Relaxed structures from a DFT study of these cases:
- rutile TiO2 with 3 Ce for Ti in 8 formula units; one quasi-random cell, stress-free
- anatase TiO2 with 3 Ce for Ti in 8 formula units; one quasi-random cell, stress-free
- α-PbO2-type TiO2 with 3 Ce for Ti in 8 formula units; one quasi-random cell, stress-free
- brookite TiO2 with 3 Ce for Ti in 8 formula units; one quasi-random cell, stress-free

They can include metastable forms, forms that only their symmetry keeps from distorting, and reference structures, such as a clean host or a free molecule. Many lattices were held, and may come from another functional. Learned potentials proposed many of the starting structures, and made any amorphous part.

A crystal, started in the rutile structure (Ce3Ti5O16), loosely relaxed in PBEsol with the lattice free:
{"group": "P-1", "cell": {"a": 6.612, "b": 7.224, "c": 7.963, "alpha": 116.48, "beta": 113.76, "gamma": 91.12}, "sites": [["Ce", "1g", 0, 0.5, 0.5], ["Ce", "2i", 0.0911, 0.1291, 0.7722], ["O", "2i", 0.0797, 0.3125, 0.0666], ["O", "2i", 0.1466, 0.8274, 0.7936], ["O", "2i", 0.1526, 0.4491, 0.7797], ["O", "2i", 0.2199, 0.9739, 0.5291], ["O", "2i", 0.3085, 0.0064, 0.2433], ["O", "2i", 0.328, 0.5247, 0.5069], ["O", "2i", 0.4099, 0.6925, 0.2702], ["O", "2i", 0.4564, 0.2654, 0.0345], ["Ti", "1f", 0.5, 0, 0.5], ["Ti", "2i", 0.2655, 0.7518, 0.9975], ["Ti", "2i", 0.389, 0.4433, 0.2642]]}

A crystal, started in the rutile structure (Ce3Ti5O16), relaxed in PBEsol with the lattice free:
{"group": "C2", "cell": {"a": 14.316, "b": 7.127, "c": 6.674, "beta": 117.44}, "sites": [["Ce", "2a", 0, 0.8443, 0], ["Ce", "4c", 0.1368, 0.363, 0.1127], ["O", "4c", 0.0016, 0.8876, 0.3233], ["O", "4c", 0.0077, 0.3712, 0.2138], ["O", "4c", 0.1242, 0.1833, 0.6329], ["O", "4c", 0.1247, 0.5313, 0.6364], ["O", "4c", 0.1393, 0.0488, 0.1447], ["O", "4c", 0.1469, 0.6784, 0.15], ["O", "4c", 0.221, 0.8752, 0.9228], ["O", "4c", 0.2296, 0.8762, 0.5357], ["Ti", "2b", 0, 0.3974, 0.5], ["Ti", "4c", 0.1192, 0.9318, 0.623], ["Ti", "4c", 0.2499, 0.8793, 0.2663]]}

A crystal, started in the rutile structure (Ce3Ti5O16), relaxed in r2SCAN+rVV10 with the lattice free:
{"group": "C2", "cell": {"a": 14.332, "b": 7.056, "c": 6.67, "beta": 117.31}, "sites": [["Ce", "2a", 0, 0.832, 0], ["Ce", "4c", 0.1364, 0.3587, 0.0983], ["O", "4c", 0.0022, 0.8857, 0.3235], ["O", "4c", 0.0116, 0.3818, 0.218], ["O", "4c", 0.1229, 0.1851, 0.6371], ["O", "4c", 0.1255, 0.5378, 0.6419], ["O", "4c", 0.1373, 0.0463, 0.1485], ["O", "4c", 0.15, 0.6745, 0.1549], ["O", "4c", 0.2191, 0.8763, 0.925], ["O", "4c", 0.2315, 0.8745, 0.5409], ["Ti", "2b", 0, 0.4037, 0.5], ["Ti", "4c", 0.1192, 0.9292, 0.6248], ["Ti", "4c", 0.2498, 0.3792, 0.726]]}

A crystal, started in the rutile structure (Ce3Ti5O16), relaxed in LDA with the lattice free:
{"group": "C2", "cell": {"a": 14.194, "b": 6.932, "c": 6.587, "beta": 117.35}, "sites": [["Ce", "2a", 0, 0.8204, 0], ["Ce", "4c", 0.1362, 0.354, 0.0914], ["O", "4c", 0.0026, 0.8834, 0.3233], ["O", "4c", 0.0137, 0.3923, 0.2185], ["O", "4c", 0.1211, 0.1891, 0.639], ["O", "4c", 0.1265, 0.5439, 0.6456], ["O", "4c", 0.1343, 0.0424, 0.1498], ["O", "4c", 0.1532, 0.6697, 0.1569], ["O", "4c", 0.2179, 0.879, 0.9285], ["O", "4c", 0.2319, 0.8726, 0.5444], ["Ti", "2b", 0, 0.4089, 0.5], ["Ti", "4c", 0.1192, 0.9273, 0.6257], ["Ti", "4c", 0.2489, 0.3785, 0.7238]]}

A crystal, started in the columbite structure (3 Ce, 16 O and 5 Ti atoms), loosely relaxed in PBEsol with the lattice free:
24
Lattice="0.0038 0.0702 4.9191 5.2606 5.7714 0.0828 -4.9556 5.5172 0.0751" pbc="T T T"
O 3.846 5.166 0.18
O -0.967 2.199 0.406
O -1.15 7.792 0.506
O -0.729 4.951 0.792
Ce -2.613 3.984 1.07
Ti 2.784 4.074 1.233
Ti 0.33 1.277 1.333
Ti 0.101 6.712 1.3
O 1.482 7.804 1.922
O -4.013 5.055 2.219
O 1.64 5.191 2.183
O 1.368 2.394 2.396
O 4.318 6.463 2.755
O -1.168 9.102 2.873
O -1.078 6.391 2.957
O -1.721 3.489 3.055
Ce 0.123 4.388 3.66
Ti 0.013 10.234 3.67
Ce 2.674 7.253 3.783
Ti -2.292 7.402 3.924
O 1.24 9.184 4.468
O 1.03 6.283 4.655
O 1.723 3.448 4.788
O -3.424 6.253 4.884

A crystal, started in the columbite structure (3 Ce, 16 O and 5 Ti atoms), relaxed in PBEsol with the lattice free:
24
Lattice="-0.157 -0.1189 5.0561 5.217 5.7399 -0.2773 -4.9702 5.5361 0.012" pbc="T T T"
O 3.94 5.12 0.05
O -1.158 7.734 0.135
O -0.769 4.887 0.439
O -1.173 2.079 0.478
Ti 2.8 4.092 0.99
Ti 0.027 6.625 0.974
Ce -2.624 3.977 1.09
Ti 0.065 1.056 1.365
O 1.297 7.8 1.636
O 1.584 5.147 1.976
O 1.274 2.225 2.276
O -3.991 4.974 2.377
O -1.117 6.29 2.649
O 4.185 6.262 2.572
O -1.268 9.05 2.659
O -1.718 3.314 2.998
Ce 2.445 7.125 3.393
Ti -2.13 7.647 3.432
Ce 0.086 4.29 3.515
Ti 0.196 10.36 3.616
O 1.143 8.908 4.199
O 0.969 6.052 4.544
O 1.629 3.257 4.676
O -4.006 5.745 5.007

A crystal, started in the columbite structure (3 Ce, 16 O and 5 Ti atoms), loosely relaxed in r2SCAN+rVV10 with the lattice free:
24
Lattice="-0.1357 -0.1019 5.0434 5.2034 5.7105 -0.2365 -5.0112 5.5569 0.0087" pbc="T T T"
O 3.926 5.108 0.08
O -1.209 7.734 0.173
O -1.145 2.109 0.466
O -0.779 4.883 0.486
Ti 2.791 4.062 1.026
Ti -0.007 6.633 0.997
Ce -2.654 3.999 1.075
Ti 0.086 1.074 1.336
O 1.274 7.784 1.663
O 1.591 5.133 1.998
O 1.293 2.24 2.269
O -4.033 4.998 2.34
O 4.193 6.271 2.597
O -1.156 6.297 2.673
O -1.303 9.052 2.69
O -1.755 3.356 3.015
Ce 2.442 7.1 3.426
Ce 0.077 4.255 3.527
Ti -2.169 7.636 3.46
Ti 0.154 10.356 3.629
O 1.094 8.914 4.222
O 0.943 6.06 4.551
O 1.634 3.255 4.694
O -4.006 5.804 4.952

A crystal, started in the columbite structure (3 Ce, 16 O and 5 Ti atoms), loosely relaxed in LDA with the lattice free:
24
Lattice="-0.1315 -0.0841 4.9823 5.1835 5.6375 -0.2109 -4.962 5.4597 0.0233" pbc="T T T"
O 3.892 5.058 0.068
O -1.179 7.632 0.219
O -1.123 2.091 0.437
O -0.747 4.796 0.528
Ti 2.777 4.01 1.028
Ti 0.026 6.527 1.032
Ce -2.63 3.919 1.056
Ti 0.117 1.075 1.315
O 1.309 7.682 1.663
O 1.585 5.079 2.007
O 1.304 2.239 2.245
O -3.981 4.94 2.319
O 4.18 6.195 2.552
O -1.109 6.204 2.69
O -1.262 8.931 2.688
O -1.761 3.31 2.993
Ce 2.454 6.991 3.429
Ce 0.068 4.2 3.499
Ti -2.134 7.535 3.461
Ti 0.169 10.207 3.609
O 1.101 8.772 4.189
O 0.948 5.967 4.528
O 1.631 3.212 4.65
O -3.953 5.71 4.898

A crystal, started in the brookite structure (3 Ce, 16 O and 5 Ti atoms), relaxed in PBEsol with the lattice free:
24
Lattice="-0.0741 0.0851 5.2606 0.1263 5.6686 0.0903 -9.9945 -0.2122 0.1324" pbc="T T T"
O -7.505 1.935 0.309
O -7.229 4.676 0.307
Ti -3.637 2.602 0.598
O -9.514 0.72 0.908
Ce -1.113 5.437 0.9
O -5.15 3.464 1.128
O -5.119 0.452 1.631
O 0.048 3.537 1.643
Ti -8.513 2.106 1.992
O -2.698 1.876 2.072
Ti -6.263 4.897 2.057
O -2.315 4.714 2.529
O -7.678 0.332 2.852
O -7.298 3.148 2.973
Ce -3.921 0.357 3.441
Ce -1.275 3.063 3.502
O -9.579 1.618 3.577
O -5.362 4.575 3.707
O -4.913 2.046 4.478
O -9.937 4.7 4.46
Ti -8.645 0.198 4.551
Ti -6.438 3.179 4.713
O -2.408 1.416 4.789
O -2.714 4.081 5.109

A crystal, started in the brookite structure (3 Ce, 16 O and 5 Ti atoms), loosely relaxed in r2SCAN+rVV10 with the lattice free:
24
Lattice="-0.0901 0.0877 5.2482 0.1255 5.6836 0.0923 -9.9941 -0.2117 0.1623" pbc="T T T"
O -7.501 1.942 0.306
O -7.238 4.687 0.315
Ti -3.647 2.603 0.651
O -9.518 0.752 0.873
Ce -1.097 5.459 0.976
O -5.164 3.468 1.154
O -5.096 0.456 1.619
O 0.046 3.559 1.615
Ti -8.514 2.125 1.981
Ti -6.26 4.934 2.045
O -2.696 1.882 2.123
O -2.334 4.708 2.569
O -7.672 0.352 2.839
O -7.322 3.176 2.972
Ce -3.931 0.343 3.491
O -9.617 1.579 3.524
Ce -1.277 3.064 3.564
O -5.386 4.598 3.714
Ti -8.668 0.189 4.529
O -4.918 2.074 4.475
O -9.95 4.703 4.457
Ti -6.45 3.19 4.706
O -2.419 1.412 4.84
O -2.739 4.087 5.154

A crystal, started in the brookite structure (3 Ce, 16 O and 5 Ti atoms), loosely relaxed in r2SCAN+rVV10 with the lattice free:
24
Lattice="-0.1664 0.11 5.2047 0.1777 5.5632 0.1169 -10.055 -0.2989 0.3055" pbc="T T T"
O -7.257 4.588 0.361
O -9.726 1.07 0.463
O -7.458 1.852 0.468
Ti -3.619 2.519 0.779
O -5.175 3.398 1.238
Ce -0.924 5.454 1.268
O -5.098 0.465 1.69
Ti -8.537 1.967 2.001
Ti -6.212 4.848 2.061
O -9.935 3.304 2.193
O -2.732 1.832 2.291
O -2.26 4.578 2.703
O -7.798 0.339 2.825
O -10.048 0.982 3.076
O -7.423 3.032 3.064
Ce -3.945 0.253 3.615
Ce -1.208 2.896 3.745
O -5.463 4.499 3.767
Ti -8.908 0.077 4.481
O -4.971 2.001 4.534
Ti -6.507 3.093 4.742
O -10.013 4.38 4.823
O -2.514 1.339 4.991
O -2.758 3.985 5.261

A crystal, started in the brookite structure (3 Ce, 16 O and 5 Ti atoms), loosely relaxed in r2SCAN+rVV10 with the lattice free:
24
Lattice="-0.1488 0.1133 5.2239 0.2167 5.579 0.1224 -10.0721 -0.3687 0.2733" pbc="T T T"
O -7.212 4.632 0.329
O -9.658 0.955 0.392
O -7.411 1.947 0.554
Ti -3.61 2.501 0.768
O -5.134 3.42 1.224
Ce -0.889 5.432 1.253
O -5.083 0.476 1.679
Ti -8.509 1.919 2.007
Ti -6.155 4.874 2.025
O -9.94 3.211 2.201
O -2.737 1.821 2.289
O -0.033 1.194 2.749
O -2.222 4.576 2.709
O -7.795 0.3 2.807
O -7.451 3.007 3.131
Ce -3.941 0.232 3.622
Ce -1.199 2.854 3.729
O -5.42 4.49 3.736
Ti -8.962 -0.078 4.412
O -4.95 1.988 4.546
Ti -6.475 3.11 4.739
O -9.999 4.236 4.843
O -2.483 1.31 4.996
O -2.721 3.961 5.267

A crystal, started in the brookite structure (3 Ce, 16 O and 5 Ti atoms), loosely relaxed in r2SCAN+rVV10 with the lattice free:
24
Lattice="-0.0937 0.1199 5.3288 0.0264 5.4866 0.1332 -9.7263 -0.0221 0.1705" pbc="T T T"
O -2.323 3.703 0.18
O -9.243 1.412 0.31
O -4.742 3.956 0.576
Ti -3.612 2.417 0.885
O -7.059 3.012 1.084
Ce -0.962 5.312 1.25
Ti -6.131 5.022 1.642
O -4.964 0.861 1.803
Ti -8.389 2.187 1.936
O -9.65 3.53 2.249
O -7.692 0.262 2.337
O -2.847 2.025 2.512
O -0.171 1.15 2.826
O -2.286 4.685 2.906
O -5.495 4.137 3.192
Ce -3.936 0.191 3.764
O -7.646 2.381 3.766
Ce -1.187 2.889 3.899
Ti -8.489 0.436 4.235
O -4.969 1.913 4.739
Ti -6.27 3.234 4.666
O -9.601 4.586 4.91
O -6.914 5.281 5.124
O -2.521 1.273 5.234

A crystal, started in the brookite structure (3 Ce, 16 O and 5 Ti atoms), loosely relaxed in LDA with the lattice free:
24
Lattice="-0.0916 0.0804 5.1976 0.1223 5.5917 0.0849 -9.9377 -0.2041 0.1649" pbc="T T T"
O -7.457 1.863 0.298
O -7.217 4.584 0.334
Ti -3.601 2.58 0.626
O -9.466 0.742 0.921
Ce -1.125 5.396 0.93
O -5.123 3.414 1.149
O -5.1 0.454 1.632
O 0.045 3.518 1.605
O -2.64 1.784 2.05
Ti -8.474 2.099 1.973
Ti -6.25 4.833 2.052
O -2.391 4.561 2.456
O -7.65 0.331 2.841
O -7.248 3.11 2.948
Ce -3.896 0.327 3.426
O -9.517 1.615 3.543
Ce -1.269 3.03 3.494
O -5.365 4.524 3.707
O 0.001 4.874 4.255
Ti -8.606 0.212 4.526
O -4.873 2.024 4.45
O -2.399 1.42 4.747
Ti -6.402 3.125 4.68
O -2.732 4.056 5.04
